Relaxed structures from a DFT study of these cases:
- MoCl5 adsorbed on a full inhibitor layer of butanoic acid (bound by nPrCOOH + NH2* → C4H7O2* + NH3; 4.3 per nm²) on amorphous Si3N4 with 4.3 NH2 and 4.3 NH per nm²
- the reaction N-H* + MoCl5 → N-MoCl4* + HCl at a full inhibitor layer of butanoic acid (bound by nPrCOOH + NH2* → C4H7O2* + NH3; 4.3 per nm²) on amorphous Si3N4 with 4.3 NH2 and 4.3 NH per nm²
- the reaction [C4H7O2]* + MoCl5 → Cl* + [C4H7O2]MoCl4 at a full inhibitor layer of butanoic acid (bound by nPrCOOH + NH2* → C4H7O2* + NH3; 4.3 per nm²) on amorphous Si3N4 with 4.3 NH2 and 4.3 NH per nm²
- MoCl5 adsorbed on a full inhibitor layer of butanoic acid (bound by nPrCOOH + NH2* → C4H7O2* + NH3; 4.3 per nm²), less one molecule per cell, on amorphous Si3N4 with 4.3 NH2 and 4.3 NH per nm²
- the reaction N-H* + MoCl5 → N-MoCl4* + HCl at a full inhibitor layer of butanoic acid (bound by nPrCOOH + NH2* → C4H7O2* + NH3; 4.3 per nm²), less one molecule per cell, on amorphous Si3N4 with 4.3 NH2 and 4.3 NH per nm²
- the reaction [C4H7O2]* + MoCl5 → Cl* + [C4H7O2]MoCl4 at a full inhibitor layer of butanoic acid (bound by nPrCOOH + NH2* → C4H7O2* + NH3; 4.3 per nm²), less one molecule per cell, on amorphous Si3N4 with 4.3 NH2 and 4.3 NH per nm²

They can include metastable forms and reference structures, such as a clean host or a free molecule. Learned potentials proposed many of the starting structures, and made any amorphous part.

A slab (C12ClH41N42O6Si31), relaxed in r2SCAN+rVV10 with the first 39 atoms held:
133
Lattice="10.7284 0 0 0.5929 10.8538 0 0 0 27.5" pbc="T T F"
H 2.188 4.547 6
H 5.754 2.33 6.18
H 10.494 4.261 6.169
H 3.997 7.335 6.398
H 6.981 8.052 6.417
H 3.483 2.948 6.589
H 6.258 10.457 6.727
H 5.228 4.859 6.786
Si 1.007 4.577 6.898
H 1.956 8.568 7.009
H 10.335 1.802 7.178
N 3.734 6.919 7.282
Si 5.192 1.868 7.478
N 3.711 2.662 7.536
N 8.811 6.255 7.483
H 2.967 10.382 7.474
N 5.474 0.144 7.553
H 8.732 0.884 7.605
H 11.187 8.916 7.608
N 0.959 6.191 7.706
Si 7.428 7.49 7.714
N 8.138 0.096 7.828
Si 4.791 5.75 7.882
Si 2.231 7.385 7.867
N 10.335 8.554 8.019
N 1.193 3.546 8.275
Si 10.277 6.88 8.401
N 3.258 10.443 8.433
Si 10.619 2.415 8.501
N 6.178 6.616 8.522
Si 6.697 0.455 8.707
N 6.376 2.136 8.839
Si 2.889 3.427 8.774
Si 9.291 9.658 8.783
Si 8.696 4.95 8.914
N 7.897 8.588 8.904
N 9.094 3.269 8.985
N 3.942 4.813 9.137
N 2.371 7.853 9.543
Si 2.258 0.797 9.613
N 0.538 1.14 9.56
Si 3.479 9.263 9.638
Si 7.492 3.033 9.837
N 9.803 5.957 9.783
N 7.272 4.742 9.887
N 3.081 2.263 9.991
N 4.978 8.648 10.033
Si 6.638 8.918 10.039
Si 6.418 6.198 10.215
N 7.106 10.53 10.341
N 9.645 10.517 10.314
Si 3.934 5.088 10.83
N 3.399 10.562 10.812
Si 10.518 0.274 10.898
Si 1.966 7.069 11.103
N 7.041 7.586 11.091
N 5.006 6.293 11.232
N 2.304 5.342 11.274
Si 10.043 5.75 11.446
N 7.76 2.466 11.463
Si 8.428 10.321 11.509
Si 3.666 2.453 11.608
N 4.665 3.792 11.632
Si 4.697 7.942 11.641
N 0.951 9.695 11.63
N 11.108 7.063 11.735
N 10.533 4.116 11.82
N 3.028 7.997 12.144
N 4.741 1.253 12.175
N 10.473 1.377 12.259
Si 9.412 2.786 12.301
Si 1.453 4.236 12.328
Si 4.365 10.707 12.258
Si 10.635 8.568 12.431
N 8.952 8.844 12.363
Si 6.439 1.715 12.491
N 8.732 6.008 12.507
Si 7.934 7.482 12.516
N 2.22 2.697 12.552
H 4.892 4.104 12.575
N 5.265 9.283 12.616
N 7.394 0.372 12.888
Si 2.13 9.361 12.852
Si 1.265 1.396 13.184
H 8.579 5.29 13.215
N 2.928 10.84 13.321
H 5.484 9.161 13.597
H 7.822 10.679 13.722
O 6.246 2.719 13.832
N 9.008 3.309 13.884
O 1.364 4.925 13.882
N 0.859 8.776 13.881
O 3.59 5.124 14.108
Cl 6.931 7.415 14.345
H 8.332 2.788 14.42
H 9.821 3.506 14.455
C 2.475 5.246 14.567
H 0.977 8.039 14.56
O 0.758 1.724 14.729
H 3.788 7.725 14.823
C 5.8 2.183 15.001
O 5.604 0.997 15.133
C 1.594 1.635 15.806
H 4.717 3.783 15.76
C 3.589 7.87 15.887
O 2.491 2.418 15.979
H 6.436 3.939 15.995
C 2.191 5.745 15.959
H 1.259 6.319 15.953
H 2.722 8.528 15.989
H 1.663 10.487 16.044
C 5.61 3.222 16.06
H 4.447 8.39 16.32
H 1.982 4.842 16.544
H 4.255 5.924 16.505
C 3.348 6.529 16.568
C 1.219 0.494 16.703
H 0.221 0.715 17.105
H 3.221 0.153 17.365
H 4.66 1.89 17.424
C 5.45 2.64 17.454
H 3.144 6.683 17.632
H 6.369 2.117 17.739
C 2.223 0.211 17.81
H 4.158 4.187 18.238
H 2.602 10.073 18.221
H 2.409 2.243 18.544
C 5.111 3.711 18.481
H 5.872 4.494 18.512
C 2.203 1.244 18.93
H 1.228 1.263 19.424
H 5.024 3.286 19.482
H 2.955 1.018 19.688

A molecule (C4Cl4H7MoO2, net moment 1 μB), relaxed in r2SCAN+rVV10:
18
C4Cl4H7MoO2
C -0.032 2.372 -0.105
C 1.285 1.608 -0.147
C 1.174 0.307 -0.945
C 0.238 -0.662 -0.323
O 0.193 -0.857 0.936
O -0.573 -1.375 -0.998
H -0.817 1.782 0.374
H 0.072 3.3 0.456
H -0.371 2.624 -1.112
H 1.619 1.374 0.866
H 2.064 2.219 -0.606
H 0.843 0.481 -1.971
H 2.147 -0.196 -0.997
Mo -1.311 -2.321 0.737
Cl 0.378 -3.882 0.485
Cl -2.86 -0.604 0.894
Cl -2.714 -3.552 -0.497
Cl -1.336 -2.618 2.955
